Relaxed structures from a DFT study of an N dangling bond (backed by two Si and one Al) near the interface of Si3N4 on the polar faces of Al0.25Ga0.75N

They can include metastable forms and reference structures, such as a clean host or a free molecule. Learned potentials proposed many of the starting structures, and made any amorphous part.

A periodic cell (Al20Ga55H20N146Si50, charge +1), relaxed in r2SCAN:
291
Lattice="11.4786 0 0 -0.4415 11.4701 0 -0.3003 -0.2072 23.7841" pbc="T T T"
H 7.274 10.316 0.018
N 10.196 1.203 0.471
N 0.04 6.634 0.539
N 9.172 4.41 0.679
N 6.987 1.983 0.777
N 3.829 2.718 0.834
N 0.747 3.525 0.837
N 6.087 5.029 0.767
N 2.125 8.902 0.834
N 10.562 9.684 0.815
N 4.3 11.085 0.775
N 8.302 7.372 0.917
N 5.242 8.045 0.905
N 1.635 0.422 0.951
N 3.096 5.807 0.956
N 7.467 10.425 1.002
Ga 8.738 2.5 1.244
Ga 10.136 7.861 1.331
Al 9.248 10.97 1.311
Ga 6.537 0.281 1.423
Ga 3.364 0.898 1.442
Al 0.397 1.686 1.356
Ga 5.688 3.19 1.401
Ga 10.948 4.875 1.402
Ga 7.834 5.575 1.447
Ga 1.783 7.058 1.377
Al 0.837 10.186 1.41
Ga 2.573 4.092 1.46
Al 4.769 6.274 1.45
Ga 6.986 8.635 1.542
Ga 3.901 9.334 1.494
N 9.228 10.939 3.229
N 0.36 1.756 3.27
N 8.79 2.516 3.25
N 10.965 4.847 3.312
N 10.104 7.844 3.289
N 0.862 10.08 3.319
N 6.527 0.209 3.368
N 3.489 0.957 3.384
N 5.661 3.322 3.357
N 2.576 4.061 3.404
N 7.824 5.548 3.368
N 4.822 6.33 3.368
N 1.737 7.114 3.368
N 6.948 8.615 3.449
N 3.897 9.323 3.417
Ga 1.684 0.447 3.926
Ga 10.098 1.243 3.941
Ga 6.998 2.014 3.933
Al 3.042 5.832 3.931
Ga 10.547 9.652 3.929
Ga 3.903 2.756 3.991
Ga 0.804 3.52 3.968
Ga 9.202 4.288 3.952
Al 6.087 5.058 3.974
Ga -0.033 6.611 3.992
Ga 8.333 7.345 3.975
Al 5.216 8.081 4.012
Al 2.138 8.86 3.996
Ga 7.456 10.436 3.967
Ga 4.345 11.146 4.034
N 1.697 0.461 5.896
N 10.101 1.229 5.893
N 6.99 1.958 5.904
N 3.895 2.751 5.933
N 0.779 3.545 5.923
N 9.256 4.301 5.901
N 6.107 5.045 5.859
N 3 5.845 5.853
N -0.027 6.56 5.943
N 8.339 7.361 5.911
N 5.193 8.131 5.891
N 2.165 8.853 5.896
N 10.54 9.653 5.88
N 7.425 10.457 5.919
N 4.37 11.131 5.984
Al 6.548 0.212 6.532
Ga 8.765 2.5 6.511
Ga 5.671 3.26 6.532
Ga 2.572 4.053 6.528
Al 10.986 4.804 6.523
Ga 7.876 5.559 6.494
Ga 4.776 6.323 6.519
Al 1.724 7.098 6.497
Ga 10.116 7.875 6.53
Ga 6.979 8.644 6.5
Al 3.895 9.367 6.523
Ga 9.215 10.917 6.539
Ga 3.457 0.963 6.568
Ga 0.389 1.739 6.561
Ga 0.835 10.146 6.553
N 6.537 0.212 8.438
N 10.998 4.792 8.421
N 7.831 5.553 8.432
N 1.733 7.097 8.387
N 6.949 8.625 8.444
N 3.925 9.33 8.411
N 3.428 1 8.535
N 0.425 1.702 8.536
N 8.763 2.501 8.454
N 5.633 3.283 8.493
N 2.617 4.009 8.494
N 4.832 6.318 8.48
N 10.111 7.91 8.474
N 0.853 10.194 8.527
N 9.22 10.916 8.492
Ga 9.204 4.311 9.023
Al 6.111 5.033 9.042
Ga -0.032 6.605 9.028
Ga 8.318 7.362 9.009
Al 5.224 8.097 9.032
Ga 10.094 1.235 9.108
Ga 6.985 1.995 9.082
Al 3.903 2.755 9.104
Ga 0.846 3.519 9.133
Ga 3.028 5.82 9.094
Ga 2.164 8.86 9.123
Ga 7.435 10.406 9.074
Ga 4.311 11.124 9.077
Al 1.724 0.454 9.175
Ga 10.565 9.692 9.185
N 6.136 4.997 10.938
N 8.347 7.381 10.922
N 5.22 8.092 10.915
N 3.908 2.762 11.016
N 9.2 4.311 10.951
N -0.008 6.643 10.954
N 7.443 10.409 11.037
N 4.266 11.034 11.021
N 1.697 0.459 11.109
N 10.078 1.297 11.057
N 7.044 1.977 11.056
N 0.829 3.502 11.144
N 2.982 5.846 11.055
N 2.183 8.81 11.082
N 10.563 9.752 11.21
Ga 10.969 4.871 11.521
Ga 6.473 0.158 11.563
Al 8.789 2.575 11.57
Ga 5.683 3.227 11.613
Ga 7.865 5.619 11.56
Ga 4.804 6.286 11.551
Ga 10.1 7.9 11.594
Ga 6.984 8.599 11.556
Ga 3.494 0.955 11.713
Al 0.359 1.711 11.659
Al 1.679 7.082 11.686
Al 3.932 9.246 11.697
Ga 9.139 11.023 11.746
Ga 2.618 4.063 11.766
Ga 0.949 10.112 11.857
H 0.229 1.538 13.241
H 3.795 1.139 13.303
N 6.134 0.017 13.4
N 8.92 2.94 13.383
N 6.953 8.29 13.448
N 10.766 5.199 13.451
N 8.051 5.77 13.492
N 5.118 6.058 13.456
N 9.961 7.797 13.491
N 3.991 8.495 13.486
N 1.366 7.146 13.563
N 5.591 3.119 13.743
N 2.993 4.32 13.682
N 9.034 -0.016 13.799
N 1.563 9.801 13.806
H 6.574 3.35 13.937
H -0.044 4.53 13.864
Si 9.13 4.557 13.933
Si 8.36 7.423 14.01
Si 5.433 7.663 14.033
Si -0.239 6.832 14.125
Si 4.62 4.626 14.239
H 0.459 2.668 14.291
Si 2.438 8.331 14.289
H 9.339 10.964 14.347
Si 5.599 1.32 14.425
Si 6.97 11.156 14.478
Si 8.845 1.705 14.552
N 0.553 3.41 15.001
N 7.263 1.359 15.135
Si 2.156 3.949 15.145
Si 0.897 10.586 15.103
N 1.531 0.797 15.358
N 10.67 10.645 15.523
N 9.187 4.319 15.603
N 3.343 2.776 15.712
N 5.672 7.657 15.75
N 8.447 7.853 15.715
N 4.656 0.49 15.759
N 10.102 1.84 15.752
N 6.586 10.172 15.79
N -0.402 6.791 15.874
Si 10.609 3.464 16.026
N 4.728 4.84 15.964
N 2.801 8.04 16.017
Si -0.1 0.805 16.122
Si 3.023 1.184 16.116
H 9.029 5.115 16.206
N 1.951 5.284 16.264
Si 7.019 8.581 16.299
N 1.276 10.022 16.748
Si 9.789 7.585 16.754
Si 4.365 7.94 16.75
Si 5.261 10.871 16.765
H 6.425 2.07 16.928
Si 4.547 3.354 16.852
Si 0.485 5.766 17.015
Si 3.45 5.413 17.066
Si -0.375 10.198 17.147
N 4.231 9.591 17.38
N 11.069 4.215 17.466
Si 2.496 9.163 17.451
N 5.695 2.366 17.582
H 6.803 6.044 17.696
N 2.591 1.365 17.768
N 10.286 8.919 17.791
N -0.149 0.319 17.851
N 9.389 6.436 17.949
N 6.843 0.123 18.025
N 3.484 4.005 18.048
N 4.065 6.712 17.962
N 7.07 8.765 18.011
H 1.997 0.637 18.141
N 0.594 6.755 18.448
H 8.737 2.142 18.505
Si 7.918 5.991 18.654
Si 7.363 10.361 18.733
Si 2.66 2.731 18.795
Si 10.055 3.889 18.907
Si 5.91 1.273 19.014
N 9.639 2.209 18.969
N 8.349 4.428 19.199
Si 10.557 6.516 19.234
N 2.103 8.85 19.188
Si 10.356 0.688 19.271
N 8.971 10.676 19.353
Si 10.101 9.301 19.495
Si 6.496 8.13 19.579
Si 4.272 6.288 19.686
N 4.973 -0.061 19.81
N 1.29 3.03 19.821
Si 1.598 7.273 19.797
N 10.925 4.979 19.933
N 3.809 2.304 19.97
N 5.415 4.905 20.013
N 2.559 5.862 20.125
N 7.492 6.864 20.107
N 4.888 7.93 20.135
N 6.392 2.479 20.228
N 9.89 7.777 20.176
N 6.635 9.76 20.174
Si 7.109 4.043 20.299
N 2.134 0.326 20.35
N -0.034 9.893 20.446
Si 1.711 10.069 20.429
Si 1.119 4.657 20.472
Si 3.766 0.743 20.65
Si 4.887 3.373 20.613
Si 4.775 9.742 20.662
Si 1.117 1.596 20.907
N 10.979 0.938 20.992
H -0.396 10.704 20.964
Si 8.687 7.378 21.331
N 0.697 7.371 21.413
H 0.16 8.238 21.376
N 3.129 9.887 21.527
Si 7.254 10.102 21.775
N 8.36 0.29 22.013
N 7.342 4.322 22.035
N 0.772 4.832 22.185
N 9.543 6.032 22.216
N 8.199 8.753 22.178
N 4.064 0.947 22.327
N 4.499 3.652 22.267
N 5.523 10.154 22.262
H 7.558 0.832 22.361
Si 9.8 1.259 22.375
N 1.659 2.295 22.394
N 10.104 3.04 22.375
H 5.465 6.141 22.391
Si -0.167 6.245 22.506
Si 8.953 4.407 22.691
Si 5.76 4.752 22.801
Si 4.043 10.834 22.812
Si 3.416 2.416 22.899
Si 0.362 3.352 22.898
H 1.9 8.673 23.597
H 10.208 9.452 23.575
H 7.942 7.323 23.691
H 4.973 7.898 23.668

A periodic cell (Al20Ga55H20N146Si50, net moment 1 μB), relaxed in HSE06:
291
Lattice="11.4786 0 0 -0.4415 11.4701 0 -0.3003 -0.2072 23.7841" pbc="T T T"
H 7.298 10.316 0.02
N 10.199 1.204 0.472
N 0.04 6.634 0.533
N 9.175 4.411 0.678
N 6.992 1.983 0.801
N 3.831 2.717 0.832
N 0.751 3.525 0.834
N 6.09 5.028 0.766
N 2.124 8.902 0.846
N 10.564 9.684 0.828
N 4.305 11.078 0.77
N 8.306 7.374 0.92
N 5.245 8.043 0.916
N 1.637 0.418 0.957
N 3.1 5.808 0.963
N 7.472 10.422 1.007
Ga 8.744 2.5 1.243
Ga 10.142 7.86 1.334
Al 9.253 10.972 1.319
Ga 6.539 0.276 1.422
Ga 3.363 0.896 1.436
Al 0.406 1.681 1.355
Ga 5.687 3.193 1.398
Ga 10.953 4.875 1.394
Ga 7.834 5.575 1.442
Ga 1.788 7.053 1.375
Al 0.84 10.192 1.424
Ga 2.579 4.097 1.458
Al 4.764 6.27 1.455
Ga 6.989 8.633 1.546
Ga 3.901 9.331 1.496
N 9.229 10.939 3.236
N 0.36 1.759 3.273
N 8.793 2.517 3.253
N 10.966 4.848 3.308
N 10.104 7.842 3.294
N 0.863 10.078 3.331
N 6.528 0.206 3.37
N 3.495 0.957 3.383
N 5.662 3.322 3.358
N 2.576 4.056 3.406
N 7.827 5.548 3.366
N 4.828 6.33 3.376
N 1.734 7.114 3.371
N 3.899 9.323 3.421
N 6.95 8.615 3.453
Ga 1.688 0.449 3.919
Ga 10.1 1.244 3.942
Ga 6.999 2.013 3.927
Al 3.042 5.831 3.921
Ga 10.548 9.649 3.932
Ga 3.904 2.756 3.991
Ga 0.804 3.522 3.966
Ga 9.205 4.288 3.95
Al 6.09 5.056 3.975
Ga -0.032 6.609 3.994
Ga 8.333 7.343 3.978
Al 5.217 8.08 4.015
Al 2.14 8.855 3.998
Ga 7.455 10.437 3.97
Ga 4.346 11.145 4.035
N 3.001 5.843 5.85
N 1.697 0.462 5.894
N 10.101 1.228 5.895
N 6.99 1.957 5.902
N 3.895 2.749 5.933
N 0.777 3.545 5.922
N 9.255 4.3 5.901
N 6.109 5.043 5.861
N -0.029 6.559 5.944
N 8.338 7.36 5.913
N 5.194 8.13 5.893
N 2.165 8.852 5.898
N 10.538 9.651 5.883
N 7.425 10.457 5.921
N 4.37 11.13 5.984
Al 6.547 0.211 6.534
Ga 8.765 2.497 6.511
Ga 5.67 3.257 6.532
Ga 2.572 4.052 6.525
Al 10.986 4.802 6.525
Ga 7.877 5.557 6.496
Ga 4.775 6.321 6.515
Al 1.724 7.095 6.494
Ga 10.116 7.874 6.535
Ga 6.979 8.645 6.502
Al 3.895 9.366 6.522
Ga 9.214 10.917 6.544
Ga 3.456 0.962 6.569
Ga 0.389 1.738 6.56
Ga 0.834 10.146 6.551
N 6.535 0.211 8.438
N 10.995 4.789 8.422
N 7.83 5.551 8.433
N 1.729 7.095 8.384
N 6.95 8.627 8.445
N 3.922 9.328 8.408
N 3.427 0.997 8.533
N 0.421 1.702 8.532
N 8.761 2.499 8.453
N 5.632 3.281 8.492
N 2.615 4.009 8.489
N 4.83 6.317 8.477
N 10.108 7.91 8.476
N 0.848 10.19 8.521
N 9.216 10.914 8.495
Ga 9.202 4.306 9.026
Al 6.109 5.031 9.043
Ga -0.034 6.604 9.03
Ga 8.316 7.36 9.012
Al 5.224 8.098 9.024
Ga 10.092 1.234 9.11
Ga 6.983 1.993 9.085
Al 3.899 2.754 9.105
Ga 0.847 3.517 9.134
Ga 3.023 5.819 9.092
Ga 2.16 8.859 9.121
Ga 7.431 10.408 9.083
Ga 4.309 11.12 9.084
Al 1.72 0.451 9.173
Ga 10.564 9.693 9.194
N 6.13 4.996 10.941
N 8.343 7.377 10.922
N 5.221 8.092 10.904
N 3.904 2.761 11.01
N 9.196 4.307 10.951
N 2.978 5.848 11.05
N -0.015 6.64 10.953
N 7.437 10.41 11.046
N 4.262 11.025 11.024
N 1.687 0.451 11.094
N 10.073 1.296 11.055
N 7.039 1.974 11.053
N 0.83 3.504 11.138
N 2.174 8.806 11.074
N 10.558 9.751 11.213
Ga 10.967 4.868 11.527
Ga 4.796 6.292 11.521
Ga 6.462 0.156 11.589
Al 0.36 1.71 11.648
Al 8.784 2.572 11.575
Ga 5.675 3.219 11.607
Ga 7.866 5.616 11.564
Ga 10.097 7.898 11.603
Ga 6.982 8.598 11.553
Ga 3.479 0.947 11.715
Al 1.671 7.082 11.698
Al 3.92 9.229 11.693
Ga 2.62 4.065 11.776
Ga 9.136 11.024 11.756
Ga 0.95 10.11 11.872
H 0.238 1.53 13.228
H 3.704 1.128 13.293
N 6.132 0.045 13.421
N 8.912 2.939 13.384
N 10.75 5.198 13.449
N 6.943 8.267 13.44
N 8.015 5.75 13.5
N 5.126 6.041 13.454
N 9.941 7.794 13.492
N 3.971 8.425 13.464
N 1.34 7.148 13.558
N 5.6 3.115 13.742
N 2.992 4.346 13.671
N 9.033 -0.002 13.81
N 1.582 9.818 13.804
H 6.579 3.357 13.929
H -0.063 4.536 13.874
Si 9.119 4.556 13.93
Si 8.35 7.402 14.01
Si 5.429 7.685 14.041
Si -0.252 6.838 14.116
H 0.47 2.67 14.296
Si 4.595 4.567 14.261
Si 2.415 8.321 14.285
H 9.335 10.982 14.362
Si 5.639 1.336 14.466
Si 6.969 11.185 14.492
Si 8.848 1.717 14.571
N 0.567 3.42 14.991
Si 2.177 3.946 15.134
Si 0.915 10.597 15.098
N 7.282 1.377 15.18
N 1.54 0.807 15.365
N 10.684 10.656 15.516
N 9.198 4.313 15.597
N 10.126 1.848 15.747
N 3.372 2.771 15.694
N 5.668 7.661 15.747
N 8.438 7.841 15.715
N 4.67 0.502 15.773
N 6.592 10.178 15.793
N -0.409 6.785 15.868
Si 10.625 3.47 16.016
N 4.728 4.836 15.97
N 2.797 8.042 16.014
Si -0.081 0.809 16.123
Si 3.032 1.199 16.125
H 9.037 5.102 16.207
N 1.952 5.274 16.264
Si 7.016 8.586 16.295
Si 9.787 7.58 16.747
Si 4.359 7.945 16.745
N 1.28 10.03 16.744
Si 5.264 10.871 16.769
H 6.411 2.061 16.935
Si 4.532 3.346 16.861
Si 0.485 5.766 17.006
Si 3.447 5.407 17.069
Si -0.371 10.2 17.136
Si 2.5 9.164 17.436
N 4.232 9.59 17.376
N 11.069 4.223 17.461
N 5.688 2.366 17.592
H 6.802 6.052 17.703
N -0.148 0.316 17.847
N 2.591 1.379 17.771
N 10.286 8.919 17.777
N 9.391 6.433 17.947
N 6.836 0.124 18.032
N 4.064 6.713 17.958
N 7.069 8.768 18.009
N 3.49 4.014 18.065
H 2.04 0.633 18.169
N 0.594 6.757 18.439
H 8.744 2.15 18.517
Si 7.922 5.996 18.657
Si 7.36 10.364 18.728
Si 2.668 2.738 18.799
Si 10.06 3.897 18.9
Si 5.903 1.281 19.015
N 9.652 2.215 18.966
N 8.352 4.432 19.202
Si 10.561 6.52 19.228
N 2.106 8.85 19.18
Si 10.363 0.689 19.264
N 8.971 10.679 19.345
Si 10.102 9.304 19.478
Si 6.495 8.129 19.573
Si 4.271 6.288 19.678
N 4.977 -0.058 19.815
N 1.295 3.038 19.824
Si 1.597 7.274 19.785
N 10.928 4.985 19.929
N 3.809 2.301 19.982
N 5.419 4.91 20.032
N 2.557 5.869 20.123
N 7.491 6.865 20.106
N 4.89 7.933 20.13
N 6.393 2.487 20.23
N 9.889 7.783 20.167
N 6.636 9.759 20.171
Si 7.102 4.057 20.298
N 2.135 0.327 20.351
N -0.03 9.896 20.427
Si 1.715 10.069 20.415
Si 1.121 4.666 20.467
Si 4.891 3.371 20.615
Si 3.767 0.737 20.655
Si 4.779 9.747 20.653
Si 1.124 1.605 20.903
H -0.389 10.707 20.944
N 10.985 0.941 20.992
Si 8.688 7.38 21.32
H 0.142 8.226 21.346
N 0.689 7.368 21.397
N 3.135 9.897 21.516
Si 7.258 10.096 21.768
N 8.372 0.279 22.019
N 7.345 4.326 22.036
N 0.769 4.832 22.181
N 9.542 6.034 22.212
N 8.195 8.746 22.178
H 7.567 0.829 22.337
N 4.061 0.944 22.333
N 4.505 3.646 22.27
N 5.527 10.154 22.254
Si 9.81 1.257 22.374
N 1.663 2.3 22.392
N 10.106 3.037 22.382
H 5.461 6.141 22.396
Si -0.171 6.243 22.493
Si 8.956 4.408 22.689
Si 5.76 4.751 22.794
Si 4.048 10.832 22.804
Si 3.417 2.415 22.895
Si 0.365 3.352 22.895
H 1.891 8.684 23.61
H 10.216 9.459 23.59
H 7.953 7.331 23.695
H 4.975 7.887 23.681

A periodic cell (Al20Ga55H20N146Si50, charge -1), relaxed in HSE06:
291
Lattice="11.4786 0 0 -0.4415 11.4701 0 -0.3003 -0.2072 23.7841" pbc="T T T"
H 7.304 10.319 0.015
N 10.198 1.203 0.472
N 0.039 6.633 0.531
N 9.174 4.411 0.676
N 6.992 1.982 0.798
N 3.83 2.716 0.828
N 0.751 3.525 0.832
N 6.09 5.028 0.762
N 2.123 8.902 0.842
N 10.564 9.683 0.826
N 4.305 11.076 0.766
N 8.306 7.375 0.917
N 5.244 8.043 0.911
N 1.636 0.417 0.954
N 3.1 5.808 0.956
N 7.473 10.423 1.003
Ga 8.744 2.5 1.242
Ga 10.141 7.859 1.333
Al 9.253 10.972 1.319
Ga 6.538 0.275 1.418
Ga 3.363 0.895 1.432
Al 0.406 1.681 1.354
Ga 5.686 3.192 1.394
Ga 10.952 4.874 1.392
Ga 7.834 5.575 1.44
Ga 1.788 7.052 1.372
Al 0.839 10.192 1.423
Ga 2.579 4.097 1.455
Al 4.764 6.269 1.451
Ga 6.989 8.633 1.541
Ga 3.901 9.331 1.493
N 8.793 2.517 3.25
N 9.229 10.939 3.234
N 0.36 1.759 3.27
N 10.965 4.849 3.305
N 10.104 7.843 3.291
N 0.863 10.078 3.328
N 6.528 0.206 3.365
N 3.495 0.957 3.378
N 5.662 3.323 3.353
N 2.576 4.057 3.401
N 7.827 5.549 3.362
N 4.827 6.33 3.37
N 1.734 7.114 3.367
N 6.95 8.615 3.447
N 3.898 9.323 3.416
Ga 1.689 0.449 3.92
Ga 10.1 1.244 3.942
Ga 6.999 2.014 3.928
Al 3.042 5.831 3.922
Ga 10.548 9.649 3.934
Ga 3.904 2.756 3.989
Ga 0.805 3.523 3.966
Ga 9.204 4.289 3.951
Al 6.089 5.057 3.974
Ga -0.031 6.609 3.994
Ga 8.332 7.343 3.978
Al 5.217 8.08 4.013
Al 2.14 8.855 3.998
Ga 7.454 10.437 3.971
Ga 4.346 11.145 4.035
N 3.001 5.844 5.845
N 1.697 0.462 5.889
N 10.1 1.228 5.891
N 6.989 1.958 5.897
N 3.896 2.751 5.928
N 0.777 3.546 5.918
N 9.255 4.302 5.898
N 6.109 5.044 5.856
N -0.028 6.56 5.941
N 8.337 7.361 5.91
N 5.194 8.131 5.888
N 2.166 8.853 5.895
N 10.538 9.652 5.881
N 7.424 10.457 5.918
N 4.371 11.131 5.98
Al 6.548 0.213 6.538
Ga 8.764 2.499 6.515
Ga 5.669 3.26 6.535
Ga 2.572 4.054 6.529
Al 10.986 4.804 6.528
Ga 7.875 5.559 6.501
Ga 4.775 6.323 6.52
Al 1.726 7.096 6.498
Ga 10.115 7.875 6.539
Ga 6.976 8.645 6.509
Al 3.897 9.366 6.527
Ga 9.213 10.917 6.547
Ga 3.457 0.964 6.572
Ga 0.388 1.739 6.561
Ga 0.835 10.146 6.555
N 6.537 0.215 8.437
N 10.995 4.792 8.419
N 7.83 5.553 8.431
N 1.732 7.097 8.383
N 6.948 8.627 8.445
N 3.925 9.329 8.406
N 3.427 0.999 8.527
N 0.42 1.703 8.526
N 8.76 2.503 8.451
N 5.632 3.284 8.486
N 2.616 4.01 8.485
N 4.83 6.318 8.471
N 10.108 7.911 8.475
N 0.849 10.191 8.518
N 9.214 10.915 8.493
Ga 9.202 4.312 9.035
Ga -0.031 6.607 9.037
Ga 8.314 7.361 9.024
Al 5.222 8.094 9.044
Ga 10.09 1.236 9.113
Ga 6.981 1.999 9.095
Al 3.901 2.756 9.111
Ga 0.848 3.519 9.139
Al 6.106 5.035 9.056
Ga 3.028 5.82 9.107
Ga 2.165 8.861 9.132
Ga 7.428 10.408 9.092
Ga 4.309 11.122 9.089
Al 1.72 0.452 9.173
Ga 10.564 9.694 9.2
N 6.129 4.996 10.938
N 8.343 7.38 10.926
N 5.217 8.088 10.913
N 3.906 2.762 11.006
N 9.2 4.312 10.954
N 2.972 5.845 11.048
N -0.011 6.645 10.954
N 7.434 10.411 11.047
N 4.264 11.035 11.019
N 1.685 0.453 11.086
N 10.072 1.296 11.052
N 7.042 1.983 11.055
N 0.825 3.5 11.131
N 2.178 8.815 11.075
N 10.556 9.755 11.209
Ga 10.973 4.872 11.532
Ga 6.461 0.164 11.59
Al 0.359 1.708 11.647
Al 8.788 2.577 11.579
Ga 5.672 3.23 11.633
Ga 7.854 5.618 11.585
Ga 4.789 6.284 11.592
Ga 10.097 7.9 11.612
Ga 6.975 8.594 11.577
Ga 3.478 0.954 11.716
Al 1.683 7.085 11.704
Al 3.931 9.24 11.722
Ga 2.615 4.063 11.79
Ga 9.131 11.025 11.76
Ga 0.951 10.113 11.877
H 0.24 1.513 13.226
H 3.678 1.12 13.291
N 6.134 0.069 13.418
N 8.944 2.937 13.386
N 10.792 5.199 13.456
N 8.083 5.757 13.491
N 5.114 6.04 13.46
N 9.963 7.814 13.5
N 6.952 8.274 13.455
N 3.993 8.522 13.48
N 1.361 7.165 13.559
N 5.581 3.119 13.746
N 2.966 4.282 13.666
N 9.03 0.001 13.809
N 1.558 9.83 13.797
H 6.551 3.384 13.949
H -0.012 4.546 13.877
Si 9.155 4.56 13.927
Si 8.362 7.404 14.002
Si 5.406 7.636 14.014
Si -0.229 6.853 14.114
Si 4.577 4.643 14.22
H 0.46 2.655 14.306
Si 2.45 8.351 14.263
H 9.327 10.98 14.363
Si 5.64 1.357 14.467
Si 6.962 11.186 14.487
Si 8.848 1.72 14.574
N 0.563 3.394 15.01
Si 2.182 3.914 15.126
Si 0.902 10.595 15.098
N 7.283 1.383 15.185
N 1.534 0.8 15.381
N 10.674 10.656 15.527
N 9.207 4.311 15.596
N 3.364 2.75 15.719
N 5.667 7.653 15.741
N 8.444 7.84 15.715
N 4.673 0.496 15.776
N 10.114 1.84 15.767
N 6.594 10.181 15.792
N -0.404 6.786 15.87
Si 10.624 3.461 16.021
N 4.702 4.833 15.959
N 2.796 8.043 16.009
Si -0.084 0.808 16.131
Si 3.032 1.183 16.139
H 9.045 5.105 16.197
N 1.943 5.255 16.261
Si 7.009 8.579 16.273
Si 9.788 7.579 16.743
Si 4.361 7.94 16.731
N 1.276 10.024 16.746
Si 4.528 3.348 16.85
Si 5.261 10.864 16.759
H 6.406 2.059 16.929
Si 0.486 5.759 17
Si 3.44 5.403 17.055
Si -0.371 10.197 17.141
Si 2.503 9.156 17.424
N 4.234 9.586 17.38
N 11.064 4.218 17.468
N 5.69 2.37 17.591
H 6.799 6.049 17.701
N 2.598 1.358 17.79
N 10.289 8.915 17.783
N -0.147 0.312 17.859
N 9.391 6.433 17.947
N 6.84 0.122 18.031
N 4.051 6.71 17.954
N 7.069 8.764 17.999
N 3.492 4.015 18.071
H 2.043 0.618 18.19
N 0.595 6.749 18.441
H 8.757 2.142 18.49
Si 7.922 5.995 18.651
Si 7.359 10.358 18.718
Si 2.667 2.736 18.794
Si 10.058 3.894 18.9
Si 5.91 1.279 19.005
N 9.646 2.211 18.976
N 8.349 4.431 19.202
Si 10.56 6.517 19.224
N 2.104 8.848 19.179
Si 10.359 0.684 19.266
N 8.968 10.673 19.351
Si 10.102 9.3 19.479
Si 6.492 8.127 19.559
Si 4.265 6.285 19.665
N 4.977 -0.054 19.814
N 1.288 3.034 19.821
Si 1.597 7.271 19.78
N 10.923 4.983 19.934
N 3.791 2.307 19.998
N 5.418 4.911 20.035
N 2.554 5.866 20.128
N 7.489 6.865 20.101
N 4.888 7.93 20.125
N 6.386 2.487 20.229
N 9.891 7.779 20.169
N 6.634 9.755 20.164
Si 7.097 4.056 20.293
N 2.134 0.321 20.36
N -0.031 9.891 20.433
Si 1.714 10.064 20.414
Si 1.119 4.664 20.462
Si 4.886 3.372 20.612
Si 4.779 9.745 20.644
Si 3.765 0.739 20.653
Si 1.123 1.604 20.9
H -0.388 10.703 20.949
N 10.984 0.938 20.995
Si 8.684 7.378 21.314
H 0.143 8.225 21.347
N 0.69 7.367 21.4
N 3.137 9.891 21.515
Si 7.257 10.092 21.76
N 8.372 0.276 22.02
N 7.344 4.323 22.034
N 0.767 4.831 22.18
N 9.538 6.033 22.213
N 8.193 8.744 22.177
H 7.566 0.825 22.335
N 4.061 0.941 22.333
N 4.506 3.646 22.271
N 5.528 10.152 22.25
Si 9.809 1.255 22.37
N 1.662 2.299 22.392
N 10.104 3.035 22.382
H 5.463 6.142 22.395
Si -0.173 6.242 22.488
Si 8.954 4.407 22.685
Si 5.761 4.751 22.789
Si 4.048 10.828 22.798
Si 3.417 2.414 22.89
Si 0.364 3.351 22.892
H 1.89 8.684 23.606
H 10.215 9.459 23.588
H 7.954 7.332 23.691
H 4.974 7.888 23.676
